Relaxed crystal structures

NaGaP (C2/m), relaxed in r2SCAN+rVV10:
{"group": "C2/m", "cell": {"a": 22.815, "b": 3.875, "c": 12.03, "beta": 132.39}, "sites": [["Na", "4i", 0.1242, 0, 0.301], ["Na", "4i", 0.0134, 0, 0.3914], ["Na", "4i", 0.3384, 0, 0.411], ["Ga", "4i", 0.9589, 0, 0.038], ["Ga", "4i", 0.3691, 0, 0.1619], ["Ga", "4i", 0.2808, 0, 0.8901], ["P", "4i", 0.4963, 0, 0.2054], ["P", "4i", 0.8181, 0, 0.8335], ["P", "4i", 0.8629, 0, 0.2769]]}

NaGaP (C2/m), relaxed in r2SCAN+rVV10:
{"group": "C2/m", "cell": {"a": 22.657, "b": 3.902, "c": 11.787, "beta": 131.32}, "sites": [["Na", "4i", 0.6217, 0, 0.2334], ["Na", "4i", 0.0149, 0, 0.3913], ["Na", "4i", 0.3364, 0, 0.4219], ["Ga", "4i", 0.9613, 0, 0.0458], ["Ga", "4i", 0.3665, 0, 0.1622], ["Ga", "4i", 0.2787, 0, 0.8887], ["P", "4i", 0.4894, 0, 0.2006], ["P", "4i", 0.8192, 0, 0.8319], ["P", "4i", 0.8631, 0, 0.2821]]}

NaGaP (C2/m), relaxed in PBEsol:
{"group": "C2/m", "cell": {"a": 9.543, "b": 3.847, "c": 7.03, "beta": 100.05}, "sites": [["Na", "4i", 0.1246, 0, 0.3453], ["Ga", "4i", 0.3808, 0, 0.0504], ["P", "4i", 0.1783, 0, 0.7701]]}
